Relaxed point defects in AgIn3As2Se2 (P-4m2)

Each is one defect in a periodic cell, named by the atoms that it adds and removes. Nearby atoms may have rearranged, and its site needn't be the most stable one. Unless it was free, the lattice is the bulk crystal's, which may come from another functional.

One Se vacancy (Ag6As12In18Se11, charge +2), relaxed in r2SCAN+rVV10:
47
Lattice="-8.5341 4.267 0 -8.5341 -8.5341 0 4.267 0 12.2529" pbc="T T T"
Ag -8.365 -4.215 0.038
Ag -8.759 -0.103 0.057
Ag -12.799 -3.815 0.577
Ag -4.306 -0.439 0.589
Se -15.09 -4.271 1.529
Se -10.518 -4.265 1.541
Se -6.27 -4.25 1.54
Se -2.012 0.008 1.534
Se -10.837 0.008 1.564
Se -6.596 0.003 1.563
In -6.392 -6.382 3.043
In -10.678 -6.399 3.063
In -10.627 -2.121 3.077
In -6.419 -2.144 3.091
In -2.091 -2.131 3.078
In -6.408 2.14 3.081
As -8.528 -6.391 4.544
As -12.792 -2.138 4.557
As -8.531 -2.132 4.627
As -4.251 -2.115 4.557
As -8.52 2.135 4.616
As -4.266 2.107 4.571
In -12.798 -4.273 6.047
In -8.539 -4.306 6.083
In -4.218 -4.252 6.063
In -8.519 0.005 6.134
In -4.291 -0.024 6.112
In 0.014 0.044 6.07
As -10.667 -4.224 7.63
As -6.388 -4.209 7.592
As -2.112 -0.046 7.614
As 2.138 -0.043 7.628
As -2.116 -4.265 7.651
As -6.407 0.004 7.674
In -5.884 -6.379 8.846
In -2.609 2.122 8.875
In -2.152 -2.151 9.191
In -10.562 -2.104 9.195
In -6.348 -2.122 9.193
In -6.476 2.116 9.211
Se -4.157 -6.345 10.727
Se -8.471 -2.281 10.72
Se -4.253 -2.148 10.713
Se -0.044 -1.989 10.73
Se -4.346 2.024 10.743
Ag -8.556 -0.002 12.004
Ag -4.297 4.243 12.05

One Se vacancy (Ag6As12In18Se11, charge -2), loosely relaxed in r2SCAN+rVV10:
47
Lattice="-8.5341 4.267 0 -8.5341 -8.5341 0 4.267 0 12.2529" pbc="T T T"
Ag -8.451 -8.474 0.086
Ag -8.576 -4.218 0.092
Ag -8.395 0.017 0.073
Se -14.717 -4.292 1.431
Se -10.843 -4.308 1.426
Se -2.234 0.035 1.412
Se -6.348 -4.263 1.539
Se -10.653 -0.013 1.513
Se -6.168 0.016 1.456
In -6.4 -6.45 3.046
In -10.697 -6.408 3.03
In -10.735 -2.187 3.03
In -2.18 -2.086 3.008
In -6.387 2.144 3.014
In -6.379 -2.098 3.056
As -8.565 -2.186 4.549
As -8.549 2.183 4.536
As -8.556 -6.411 4.566
As -12.818 -2.162 4.628
As -4.266 -2.124 4.632
As -4.286 2.15 4.612
In -8.566 -0.001 6.036
In -12.806 -4.284 6.249
In -8.552 -4.295 6.214
In -4.316 -4.286 6.181
In -4.217 0.035 6.179
In -0.007 0.016 6.203
As -6.445 -0.002 7.62
As -2.108 -4.286 7.655
As -10.674 -4.435 7.801
As -6.41 -4.416 7.759
As -2.136 0.137 7.784
As 2.112 0.144 7.768
In -6.385 -2.186 9.115
In -2.14 -2.1 9.139
In -6.482 2.178 9.126
In -10.571 -2.206 9.163
In -6.578 -6.406 9.794
In -1.979 2.102 9.826
Se -4.27 -2.112 10.684
Se -4.052 -6.346 10.762
Se -8.444 -2.349 10.768
Se -0.051 -1.949 10.754
Se -4.493 2.149 10.78
Ag -8.532 -5.019 11.496
Ag -0.025 0.745 11.505
Ag -8.512 -0.01 12.093

One Se vacancy (Ag6As12In18Se11, charge -1, atomic moments summing to 0.6 μB), relaxed in r2SCAN+rVV10:
47
Lattice="-8.5341 4.267 0 -8.5341 -8.5341 0 4.267 0 12.2529" pbc="T T T"
Ag -8.479 -8.492 0.143
Ag -8.569 -4.21 0.109
Ag -8.414 0.021 0.075
Se -14.725 -4.302 1.424
Se -10.858 -4.316 1.408
Se -6.177 0.022 1.449
Se -2.274 0.039 1.409
Se -6.349 -4.266 1.543
Se -10.663 -0.007 1.507
In -6.381 -6.455 3.044
In -10.7 -6.404 3.027
In -10.725 -2.186 3.009
In -2.187 -2.089 3.007
In -6.387 2.137 3.017
In -6.361 -2.095 3.057
As -8.558 -2.17 4.535
As -8.553 2.174 4.534
As -8.549 -6.414 4.555
As -12.798 -2.17 4.631
As -4.285 2.147 4.621
As -4.259 -2.126 4.654
In -8.567 -0.001 6.051
In -12.799 -4.288 6.248
In -8.543 -4.282 6.174
In -4.301 -4.299 6.19
In -4.226 0.037 6.2
In 0.001 0.009 6.178
As -6.445 0.003 7.644
As -2.112 -4.287 7.677
As -10.649 -4.404 7.789
As -6.427 -4.382 7.755
As -2.108 0.109 7.779
As 2.108 0.116 7.771
In -10.642 -2.193 9.197
In -6.409 -2.168 9.153
In -2.127 -2.111 9.174
In -6.43 2.166 9.169
In -6.614 -6.397 9.658
In -1.918 2.112 9.677
Se -4.275 -2.113 10.701
Se -4.179 -6.369 10.789
Se -8.501 -2.345 10.781
Se -0.017 -1.947 10.775
Se -4.359 2.161 10.771
Ag -8.528 -5.015 11.511
Ag -0.007 0.739 11.512
Ag -8.522 -0.007 12.106

One As vacancy (Ag6As11In18Se12, charge -3), relaxed in r2SCAN+rVV10:
47
Lattice="-8.5341 4.267 0 -8.5341 -8.5341 0 4.267 0 12.2529" pbc="T T T"
Ag -12.751 -0.031 0.018
Ag -12.79 -4.315 0.144
Ag -8.627 -4.311 0.096
Ag -8.454 4.221 0.151
Se -6.385 -4.081 1.487
Se -2.205 -0.167 1.48
Se -10.636 -0.102 1.588
Se -6.424 0.127 1.575
Se -10.677 -4.453 1.735
Se -14.917 -4.098 1.72
In -2.068 -2.207 3.094
In -6.466 -2.032 3.092
In -10.752 -2.245 3.154
In -6.291 2.25 3.154
In -10.049 -6.756 3.269
In -7.021 -6.047 3.275
As -13.03 -2.125 4.499
As -4.03 2.129 4.519
As -4.268 -2.135 4.591
As -8.576 -2.249 4.675
As -8.48 2.254 4.663
In -0.273 0.515 5.848
In -8.244 -4.78 5.864
In -12.794 -4.256 6.075
In -4.285 -4.317 6.102
In -8.536 0.004 6.104
In -4.247 0.043 6.107
As -10.528 -4.3 7.469
As 2.002 0.07 7.466
As -2.141 -4.304 7.65
As -6.399 0.023 7.644
As -6.374 -4.225 7.704
As -2.143 -0.049 7.684
In -6.344 -6.424 9.133
In -10.637 -2.235 9.11
In -6.431 2.243 9.059
In -2.158 2.164 9.088
In -2.159 -2.176 9.191
In -6.386 -2.096 9.206
Se -4.297 2.195 10.636
Se -4.223 -6.464 10.712
Se -8.536 -6.366 10.653
Se -8.539 -2.191 10.726
Se 0.013 -2.172 10.673
Se -4.272 -2.154 10.769
Ag -0.081 0.015 12.189
Ag -4.27 0.067 12.219

One As vacancy (Ag6As11In18Se12, charge -1), relaxed in r2SCAN+rVV10:
47
Lattice="-8.5341 4.267 0 -8.5341 -8.5341 0 4.267 0 12.2529" pbc="T T T"
Ag -8.531 -0.046 0.01
Ag -4.332 -0.014 0.034
Ag -8.537 -4.216 0.086
Ag -12.691 0.012 0.077
Ag -8.514 4.219 0.067
Se -14.86 -4.294 1.516
Se -10.723 -4.236 1.544
Se -6.351 -4.217 1.534
Se -2.157 -0.019 1.537
Se -6.436 0.011 1.629
Se -10.6 -0.005 1.66
In -10.035 -6.387 2.985
In -7.006 -6.399 2.952
In -6.496 -2.153 3.134
In -2.043 -2.092 3.138
In -6.228 2.175 3.126
In -10.847 -2.168 3.157
As -13.178 -2.148 4.489
As -3.897 2.153 4.471
As -4.273 -2.133 4.586
As -8.651 -2.367 4.692
As -8.417 2.362 4.68
In -12.803 -4.273 6.045
In -4.353 -4.316 6.075
In -8.547 -0.004 6.084
In -4.201 0.058 6.059
In -8.577 -4.793 6.157
In 0.018 0.503 6.157
As -2.177 -4.284 7.593
As -6.379 0.022 7.575
As 2.162 0.008 7.642
As -10.704 -4.262 7.653
As -6.446 -4.285 7.666
As -2.116 0.002 7.654
In -2.135 -2.154 9.142
In -6.399 -2.105 9.122
In -6.438 2.131 9.149
In -6.308 -6.412 9.205
In -10.647 -2.122 9.175
In -2.209 2.133 9.179
Se -8.535 -6.452 10.656
Se -0.019 -2.16 10.705
Se -8.503 -2.083 10.697
Se -4.277 -2.147 10.667
Se -4.328 2.099 10.722
Se -4.21 -6.397 10.781
Ag -8.51 -4.29 12.144

One As vacancy (Ag6As11In18Se12, charge -2, atomic moments summing to 0.6 μB), relaxed in r2SCAN+rVV10:
47
Lattice="-8.5341 4.267 0 -8.5341 -8.5341 0 4.267 0 12.2529" pbc="T T T"
Ag -8.611 -4.261 0.102
Ag -12.697 0.003 0.093
Ag -8.476 4.213 0.132
Se -6.381 -4.146 1.495
Se -2.191 -0.096 1.499
Se -10.736 -4.359 1.634
Se -14.878 -4.175 1.628
Se -10.589 -0.055 1.634
Se -6.441 0.074 1.605
In -10.054 -6.566 3.126
In -7.018 -6.22 3.129
In -6.477 -2.097 3.105
In -2.054 -2.141 3.115
In -6.26 2.222 3.139
In -10.801 -2.217 3.151
As -13.096 -2.134 4.503
As -3.97 2.139 4.502
As -4.269 -2.135 4.584
As -8.609 -2.313 4.673
As -8.448 2.315 4.67
In -8.41 -4.796 6.013
In -0.111 0.525 6.014
In -12.792 -4.265 6.068
In -4.315 -4.313 6.09
In -8.538 -0.001 6.089
In -4.221 0.046 6.082
As -10.601 -4.275 7.558
As -2.154 -4.291 7.617
As -6.386 0.02 7.606
As 2.082 0.033 7.555
As -6.401 -4.265 7.691
As -2.131 -0.022 7.669
In -10.644 -2.173 9.146
In -6.433 2.182 9.106
In -2.184 2.153 9.13
In -6.319 -6.428 9.176
In -2.144 -2.164 9.165
In -6.398 -2.103 9.16
Se -8.536 -6.421 10.65
Se -4.277 -2.164 10.71
Se -0.001 -2.179 10.689
Se -8.523 -2.112 10.71
Se -4.309 2.157 10.678
Se -4.212 -6.436 10.753
Ag -8.538 -4.296 12.226
Ag -4.261 0.005 12.206
Ag -0.096 -0.014 12.239

One In vacancy (Ag6As12In17Se12, charge -3), loosely relaxed in r2SCAN+rVV10:
47
Lattice="-8.5341 4.267 0 -8.5341 -8.5341 0 4.267 0 12.2529" pbc="T T T"
Ag -12.839 -4.282 0.035
Ag -8.547 -4.273 0.003
Ag -4.278 -4.269 0.002
Ag -0.023 -0.011 0.055
Se -14.948 -4.262 1.624
Se -10.674 -4.28 1.579
Se -6.41 -4.276 1.574
Se -10.664 0.008 1.565
Se -6.39 0.012 1.552
Se -2.166 0.004 1.613
In -10.683 -2.134 3.104
In -6.368 -2.122 3.095
In -10.556 -6.39 3.219
In -6.555 -6.384 3.205
In -1.978 -2.147 3.186
In -6.505 2.107 3.2
As -12.835 -2.152 4.603
As -8.524 -2.14 4.595
As -4.225 -2.119 4.603
As -4.271 2.134 4.603
As -8.515 2.371 4.841
As -8.547 -6.662 4.867
In -8.563 -4.349 6.067
In -4.261 -4.271 6.129
In -8.49 0.071 6.06
In -12.955 -4.287 6.215
In -4.1 0.02 6.207
As -1.743 0.015 7.387
As 1.754 0.001 7.395
As -10.71 -4.279 7.638
As -2.101 -4.257 7.648
As -6.343 0.018 7.634
As -6.419 -4.281 7.652
In -2.097 -1.987 9.042
In -6.412 -6.542 9.059
In -10.673 -2.144 9.15
In -6.378 -2.12 9.139
In -2.127 2.006 9.055
In -6.387 2.269 9.056
Se -4.223 -2.143 10.649
Se -4.255 2.148 10.643
Se -8.536 -6.374 10.661
Se -4.288 -6.42 10.672
Se -8.523 -2.15 10.691
Se 0.013 -2.166 10.658
Ag -4.263 0.006 12.228
Ag 0.019 -0.002 12.195

One interstitial Se atom (Ag6As12In18Se13, charge -2), loosely relaxed in r2SCAN+rVV10:
49
Lattice="-8.5341 4.267 0 -8.5341 -8.5341 0 4.267 0 12.2529" pbc="T T T"
Ag -12.688 -0.069 0.006
Ag -8.494 -3.882 0.397
Ag -8.689 3.687 0.712
Se -8.607 -6.487 0.975
Se -14.737 -4.567 1.579
Se -6.171 -4.074 1.647
Se -10.835 -3.983 1.647
Se -10.609 0.027 1.588
Se -6.533 -0.022 1.589
Se -2.581 -0.259 1.681
In -6.656 -6.469 2.818
In -10.473 -6.398 2.833
In -2.174 -2.241 3.222
In -6.317 -2.054 3.189
In -10.817 -1.987 3.221
In -6.212 1.999 3.189
As -13.05 -2.111 4.552
As -8.56 -2.066 4.579
As -4.029 2.065 4.573
As -8.454 2.181 4.564
As -8.55 -6.391 4.659
As -4.26 -2.154 4.794
In -12.802 -4.284 6.005
In -8.535 -4.216 6.075
In -0.022 0.01 6.147
In -8.458 0.071 6.093
In -4.359 -4.347 6.204
In -4.167 0.028 6.218
As -2.091 -4.241 7.534
As -10.672 -4.305 7.556
As 2.155 -0.089 7.571
As -6.493 -4.254 7.68
As -6.351 -0.038 7.677
As -2.084 -0.039 7.774
In -6.35 -6.477 9.036
In -10.623 -2.146 8.972
In -6.361 -2.17 9.24
In -2.154 -2.233 9.207
In -6.377 2.108 9.156
In -2.065 2.167 9.181
Se -4.203 -6.02 10.307
Se -8.573 -2.136 10.64
Se -8.439 -6.47 10.66
Se 0.018 -2.219 10.672
Se -4.241 2.396 10.654
Se -4.245 -2.026 10.796
Ag -8.483 -4.299 12.133
Ag -0.268 -0.075 12.152
Ag -4.311 0.272 12.159

One interstitial Se atom (Ag6As12In18Se13, charge -1, atomic moments summing to 0.7 μB), relaxed in r2SCAN+rVV10:
49
Lattice="-8.5341 4.267 0 -8.5341 -8.5341 0 4.267 0 12.2529" pbc="T T T"
Ag -8.589 -4.208 0.029
Ag -8.566 0.094 0
Ag -12.81 -0.048 0.053
Ag -8.566 3.756 0.597
Se -8.602 -6.535 1.143
Se -14.675 -4.472 1.582
Se -10.786 -4.064 1.614
Se -6.342 -4.075 1.598
Se -2.444 -0.255 1.643
Se -10.672 -0.002 1.564
Se -6.444 0.02 1.555
In -6.586 -6.41 2.939
In -10.538 -6.414 2.958
In -6.357 -2.032 3.14
In -2.191 -2.263 3.199
In -10.743 -2.034 3.177
In -6.295 2.052 3.164
As -12.959 -2.109 4.551
As -8.542 -2.079 4.602
As -4.122 2.081 4.582
As -8.499 2.177 4.575
As -8.547 -6.387 4.713
As -4.291 -2.138 4.729
In -12.792 -4.272 6.034
In -8.528 -4.22 6.126
In -8.462 0.064 6.104
In -4.341 -4.31 6.162
In -4.191 0.021 6.2
In -0.023 0.002 6.172
As -2.107 -4.177 7.539
As -10.673 -4.248 7.589
As 2.159 -0.036 7.59
As -6.447 -4.196 7.682
As -6.358 0.029 7.68
As -2.108 0.02 7.762
In -6.369 -6.403 9.036
In -10.632 -2.06 8.977
In -2.133 -2.158 9.2
In -6.384 -2.092 9.223
In -6.375 2.17 9.184
In -2.086 2.215 9.199
Se -4.212 -6.339 10.404
Se -8.578 -2.089 10.638
Se -8.451 -6.444 10.656
Se 0.017 -2.213 10.684
Se -4.241 2.215 10.717
Se -4.253 -2.104 10.762
Ag -8.444 -4.261 12.087
Ag -0.137 -0.053 12.152

One interstitial As atom (Ag6As13In18Se12, charge +1), loosely relaxed in r2SCAN+rVV10:
49
Lattice="-8.5341 4.267 0 -8.5341 -8.5341 0 4.267 0 12.2529" pbc="T T T"
Ag -8.425 4.206 0.017
Ag -4.212 -4.245 0.189
As -4.462 2.138 0.823
Se -6.452 -4.26 1.487
Se -10.658 -4.059 1.471
Se -2.071 -0.157 1.452
Se -10.527 0.007 1.497
Se -14.893 -4.146 1.567
Se -6.367 -0.135 1.568
In -10.785 -6.376 2.787
In -6.459 2.122 3.039
In -6.432 -6.291 3.1
In -6.431 -2.238 3.111
In -2.132 -2.198 3.057
In -10.64 -2.034 3.092
As -8.672 -6.383 4.441
As -4.266 2.128 4.504
As -8.543 -2.151 4.635
As -4.262 -2.16 4.567
As -12.804 -2.108 4.564
As -8.547 2.129 4.584
In -12.794 -4.273 6.045
In -0.001 0.06 6.024
In -8.581 -4.334 6.08
In -4.261 -4.27 6.106
In -8.502 -0.003 6.125
In -4.245 0.001 6.05
As -10.69 -4.257 7.634
As -6.428 -4.264 7.603
As -2.128 -4.261 7.611
As -6.357 0.023 7.609
As -2.109 0.006 7.594
As 2.128 0.017 7.579
In -6.222 -6.392 9.087
In -10.656 -2.11 9.135
In -6.372 -2.117 9.111
In -2.153 -2.128 9.111
In -2.31 2.13 9.094
In -6.413 2.157 9.115
Se -8.527 -6.406 10.59
Se -0.013 -2.267 10.639
Se -4.258 -2.174 10.641
Se -8.511 -1.982 10.642
Se -4.21 -6.454 10.713
Se -4.327 2.1 10.706
Ag -8.519 -4.058 12.1
Ag 0.036 -0.221 12.145
Ag -4.31 -4.303 12.192
Ag -4.132 -0.066 12.183

One interstitial As atom (Ag6As13In18Se12, charge +3), relaxed in r2SCAN+rVV10:
49
Lattice="-8.5341 4.267 0 -8.5341 -8.5341 0 4.267 0 12.2529" pbc="T T T"
Ag -0.014 0.003 0.148
Ag -4.253 -4.253 0.271
Se -6.541 -4.22 1.447
Se -10.833 -4.186 1.474
Se -6.256 -0.058 1.499
Se -10.51 -0.048 1.459
Se -14.806 -4.266 1.615
Se -2.242 0.007 1.634
As 0.017 -0.003 2.903
In -10.77 -6.164 3.112
In -6.201 -6.167 3.1
In -2.261 -2.373 3.118
In -6.38 -2.162 3.051
In -10.628 -2.11 3.058
In -6.229 1.933 3.129
As -8.488 -6.406 4.489
As -8.517 2.135 4.509
As -4.319 -2.167 4.641
As -12.696 -2.106 4.646
As -8.503 -2.143 4.568
As -4.225 2.132 4.728
In -4.253 -4.269 6.202
In -12.808 -4.223 6.193
In -8.504 -4.172 6.218
In -8.506 -0.104 6.218
In -4.204 -0.053 6.186
In 0.012 0.003 6.226
As -10.653 -4.274 7.673
As -6.381 -4.282 7.713
As -2.117 -4.268 7.683
As -6.348 0.014 7.665
As -2.11 -0.024 7.725
As 2.146 0.008 7.705
In -6.371 -6.405 9.24
In -2.08 -2.168 9.24
In -10.642 -2.14 9.209
In -6.374 -2.116 9.208
In -6.354 2.129 9.215
In -2.113 2.14 9.208
Se -8.518 -6.421 10.742
Se 0.063 -2.288 10.732
Se -4.236 -2.141 10.72
Se -8.519 -1.962 10.705
Se -4.24 -6.471 10.756
Se -4.23 2.19 10.75
Ag -8.518 -4.17 11.97
Ag -0.035 -0.106 12.052
Ag -4.461 -4.294 12.174
Ag -4.083 0.017 12.173

One interstitial As atom (Ag6As13In18Se12, charge -1), loosely relaxed in r2SCAN+rVV10:
49
Lattice="-8.5341 4.267 0 -8.5341 -8.5341 0 4.267 0 12.2529" pbc="T T T"
Ag -8.531 -0.052 0.042
Ag -8.513 4.152 0.084
Ag -12.878 -3.668 0.208
Ag -4.394 -4.134 0.322
Se -10.688 -4.307 1.53
Se -2.196 -0.027 1.481
Se -6.616 -4.306 1.622
Se -10.682 -0.073 1.595
Se -6.429 -0.06 1.61
Se -14.988 -4.203 1.677
In -10.727 -6.452 3.041
In -2.087 -2.137 3.029
In -10.688 -2.224 3.115
In -6.489 -2.172 3.138
In -6.413 2.112 3.097
In -6.485 -6.391 3.22
As -4.246 -2.09 4.491
As -8.654 -6.434 4.644
As -12.814 -2.19 4.625
As -8.546 2.122 4.622
As -4.283 2.107 4.6
As -8.599 -2.218 4.679
In -4.154 -4.217 5.965
In -8.545 -0.036 6.121
In -4.282 -0.028 6.127
In -8.561 -4.357 6.234
In -12.762 -4.325 6.184
In -0.079 -0.011 6.179
As -6.242 -4.38 7.464
As -2.147 -4.346 7.624
As -6.425 -0.159 7.632
As 2.098 -0.173 7.639
As -2.207 -0.037 7.72
As -10.676 -4.461 7.776
In -6.045 -6.561 9.035
In -6.418 -2.366 9.137
In -10.542 -2.24 9.132
In -2.241 -2.226 9.15
In -6.634 1.947 9.164
In -2.367 1.966 9.467
Se -7.827 -5.187 10.156
Se -4.058 -6.565 10.711
Se -4.333 -2.178 10.711
Se -0.177 -2.202 10.737
Se -8.485 -1.782 10.654
Se -4.666 2.056 10.781
As -0.909 2.24 11.538
Ag -4.369 -4.386 12.094
Ag 0 -0.012 12.091

One interstitial As atom (Ag6As13In18Se12, charge -3), relaxed in r2SCAN+rVV10:
49
Lattice="-8.5341 4.267 0 -8.5341 -8.5341 0 4.267 0 12.2529" pbc="T T T"
Ag -8.584 -0.176 0.046
Se -14.68 -3.29 0.28
Ag -1.031 -0.53 0.275
Se -6.428 -0.157 1.544
Se -6.353 -4.26 1.608
Se -10.342 -4.231 1.605
Se -10.695 -0.013 1.6
As -7.5 4.029 1.938
Se -2.875 0.057 1.988
In -6.417 -6.556 2.961
In -6.311 2.017 2.998
In -10.549 -6.306 3.209
In -6.41 -2.197 3.174
In -2.069 -2.166 3.162
In -10.624 -2.132 3.161
As -12.84 -2.187 4.549
As -8.463 2.124 4.632
As -4.238 2.241 4.61
As -8.446 -6.259 4.721
As -4.248 -2.207 4.665
As -8.537 -2.105 4.723
In -4.224 0.038 6.031
In -0.037 0.045 6.072
In -4.238 -4.349 6.18
In -12.816 -4.214 6.231
In -8.646 0.038 6.254
In -8.7 -4.174 6.359
As -6.329 -0.019 7.561
As -2.147 0.09 7.649
As -6.402 -4.27 7.673
As 2.039 0.027 7.661
As -2.18 -4.448 7.83
As -10.826 -4.005 7.926
In -2.025 -2.149 9.012
In -6.013 -2.113 9.149
In -6.39 2.095 9.079
In -6.668 -6.376 9.208
In -2.297 2.263 9.182
In -10.957 -2.027 10.009
Se -8.142 -1.971 10.47
Se 0.051 -2.19 10.637
Se -8.771 -6.236 10.759
Se -3.955 -2.276 10.766
Se -4.402 1.994 10.759
Se -4.998 -6.811 11.055
Ag -0.072 0.017 11.961
Ag -4.047 -4.587 12.053
Ag -7.953 -3.983 12.176
Ag -8.533 -0.072 12.23

One interstitial As atom (Ag6As13In18Se12, charge +2, atomic moments summing to 0.6 μB), loosely relaxed in r2SCAN+rVV10:
49
Lattice="-8.5341 4.267 0 -8.5341 -8.5341 0 4.267 0 12.2529" pbc="T T T"
Ag -4.218 -4.253 0.199
As -4.393 2.139 0.832
Se -6.47 -4.256 1.473
Se -14.933 -4.233 1.517
Se -10.67 -4.179 1.479
Se -2.079 -0.051 1.468
Se -10.53 0.011 1.497
Se -6.373 -0.048 1.529
In -10.671 -6.381 2.99
In -6.378 -6.326 3.046
In -2.165 -2.171 3.04
In -6.408 -2.203 3.079
In -10.668 -2.067 3.061
In -6.478 2.124 3.119
As -8.545 -6.399 4.507
As -4.265 2.124 4.536
As -12.799 -2.122 4.559
As -8.545 -2.148 4.571
As -4.275 -2.15 4.566
As -8.597 2.143 4.595
In -12.797 -4.269 6.065
In -8.542 -4.297 6.076
In -4.265 -4.272 6.1
In -8.535 -0.019 6.095
In -4.254 -0.008 6.078
In 0 0.041 6.079
As -6.416 -4.252 7.617
As -2.136 -4.261 7.607
As -10.67 -4.245 7.611
As -6.392 0.017 7.588
As -2.121 0.002 7.615
As 2.132 0.006 7.604
In -6.206 -6.39 9.081
In -10.642 -2.109 9.127
In -6.375 -2.103 9.114
In -2.153 -2.136 9.125
In -6.433 2.136 9.112
In -2.338 2.148 9.069
Se -8.554 -6.404 10.571
Se -4.266 -2.17 10.648
Se -8.509 -1.978 10.647
Se -4.199 -6.447 10.704
Se -0.017 -2.278 10.652
Se -4.344 2.092 10.691
Ag -8.516 -4.062 12.083
Ag 0.046 -0.21 12.117
Ag -4.312 -4.292 12.163
Ag -4.16 -0.065 12.159
Ag -4.205 4.207 12.206

One interstitial Ag atom (Ag7As12In18Se12, charge +1), relaxed in r2SCAN+rVV10:
49
Lattice="-8.5341 4.267 0 -8.5341 -8.5341 0 4.267 0 12.2529" pbc="T T T"
Ag -8.474 -0.007 0.003
Ag -4.286 -4.272 0.219
Se -14.731 -4.257 1.543
Se -2.311 0.016 1.521
Se -6.497 -4.25 1.552
Se -10.734 -4.23 1.551
Se -10.6 -0.005 1.553
Se -6.377 -0.009 1.583
Ag 0.004 -0.018 2.789
In -10.684 -6.326 3.094
In -6.305 -6.331 3.116
In -2.155 -2.185 3.11
In -10.63 -2.121 3.105
In -6.371 -2.142 3.108
In -6.297 2.088 3.126
As -8.501 -6.38 4.619
As -12.743 -2.116 4.644
As -8.502 -2.14 4.614
As -4.258 -2.141 4.634
As -8.497 2.106 4.627
As -4.215 2.136 4.671
In -4.249 -4.26 6.176
In -12.771 -4.248 6.172
In -8.506 -4.234 6.188
In -8.508 -0.047 6.188
In -4.223 -0.015 6.168
In 0.026 -0.002 6.178
As -10.642 -4.261 7.693
As -6.379 -4.263 7.701
As -2.118 -4.266 7.678
As -6.36 0.008 7.67
As -2.103 -0.009 7.695
As 2.164 0 7.683
In -6.358 -6.408 9.2
In -10.637 -2.125 9.209
In -6.361 -2.115 9.204
In -2.094 -2.147 9.207
In -6.355 2.134 9.201
In -2.108 2.135 9.198
Se -8.501 -6.453 10.713
Se -4.238 -6.399 10.732
Se 0.044 -2.278 10.709
Se -4.229 -2.132 10.721
Se -8.501 -2.021 10.716
Se -4.23 2.129 10.733
Ag -8.412 -4.231 12.013
Ag -0.201 -0.122 12.075
Ag -4.37 -4.258 12.242
Ag -12.776 -4.267 12.251

One interstitial In atom (Ag6As12In19Se12, charge +3), loosely relaxed in r2SCAN+rVV10:
49
Lattice="-8.5341 4.267 0 -8.5341 -8.5341 0 4.267 0 12.2529" pbc="T T T"
Ag -4.196 -0.018 0.024
Ag -4.292 -4.226 0.151
In 0.002 0.005 0.2
Ag -8.627 -4.08 0.305
Ag -8.444 -0.244 0.35
Se -14.922 -4.244 1.634
Se -10.83 -4.209 1.619
Se -6.422 -4.227 1.633
Se -10.678 0.032 1.614
Se -6.256 0.017 1.65
Se -2.13 0.036 1.654
In -10.651 -6.26 3.193
In -6.4 -6.296 3.198
In -2.128 -2.19 3.214
In -10.655 -2.087 3.158
In -6.391 -2.112 3.184
In -6.42 2.087 3.21
As -8.531 -6.387 4.688
As -12.79 -2.087 4.663
As -8.533 -2.098 4.678
As -4.266 -2.096 4.692
As -8.54 2.134 4.71
As -4.264 2.154 4.667
In -12.806 -4.228 6.146
In -8.44 -4.235 6.175
In -4.257 -4.239 6.207
In -8.533 0 6.25
In -4.272 0.037 6.21
In -0.107 0.01 6.195
As -10.626 -4.256 7.701
As -2.151 -4.24 7.746
As -6.384 0.024 7.748
As 2.085 0.046 7.698
As -6.367 -4.198 7.762
As -2.181 -0.009 7.78
In -6.49 -6.328 9.231
In -10.537 -2.093 9.23
In -6.527 2.139 9.242
Ag -12.808 -4.329 9.348
In -6.384 -2.08 9.299
In -2.148 -2.144 9.303
In -2.038 2.116 9.255
Se -8.523 -6.392 10.844
Se -4.269 -2.136 10.813
Se -0.029 -2.147 10.827
Se -8.507 -2.047 10.821
Se -4.255 -6.33 10.895
Se -4.277 2.037 10.954
Ag -8.613 -4.204 12.209

Se in place of one Ag atom (Ag5As12In18Se13, charge +3), loosely relaxed in r2SCAN+rVV10:
48
Lattice="-8.5341 4.267 0 -8.5341 -8.5341 0 4.267 0 12.2529" pbc="T T T"
Ag -4.294 -4.308 0.087
Ag -8.676 -4.059 0.083
Ag -8.407 -0.216 0.129
Se -0.018 -0.04 0.266
Se -14.909 -4.245 1.519
Se -10.849 -4.215 1.52
Se -6.478 -4.232 1.496
Se -10.634 -0.014 1.494
Se -6.22 -0.02 1.521
Se -2.136 0.017 1.5
In -10.647 -6.257 3.115
In -6.422 -6.251 3.125
In -2.112 -2.261 3.118
In -10.671 -2.099 3.081
In -6.405 -2.14 3.072
In -6.423 2.041 3.098
As -8.542 -6.404 4.614
As -12.806 -2.142 4.577
As -8.537 -2.14 4.577
As -4.268 -2.136 4.563
As -4.271 2.133 4.561
As -8.531 2.15 4.609
In -12.804 -4.27 6.124
In -8.545 -4.252 6.142
In -4.276 -4.269 6.107
In -8.532 -0.02 6.117
In -4.261 -0.011 6.102
In 0.01 0.007 6.173
As -6.4 -4.261 7.633
As -2.148 -4.259 7.617
As -6.391 0.003 7.617
As -10.687 -4.263 7.668
As -2.148 -0.004 7.652
As 2.158 -0.011 7.682
In -6.431 -2.124 9.13
In -6.387 -6.387 9.161
In -10.661 -2.11 9.164
In -2.095 -2.148 9.158
In -6.404 2.106 9.177
In -2.116 2.13 9.176
Se -4.269 -2.124 10.625
Se -8.516 -6.411 10.697
Se 0.01 -2.238 10.708
Se -8.539 -2.073 10.68
Se -4.266 -6.2 10.767
Se -4.254 1.917 10.776
Ag -8.583 -4.229 12.1
Ag 0.046 -0.063 12.084
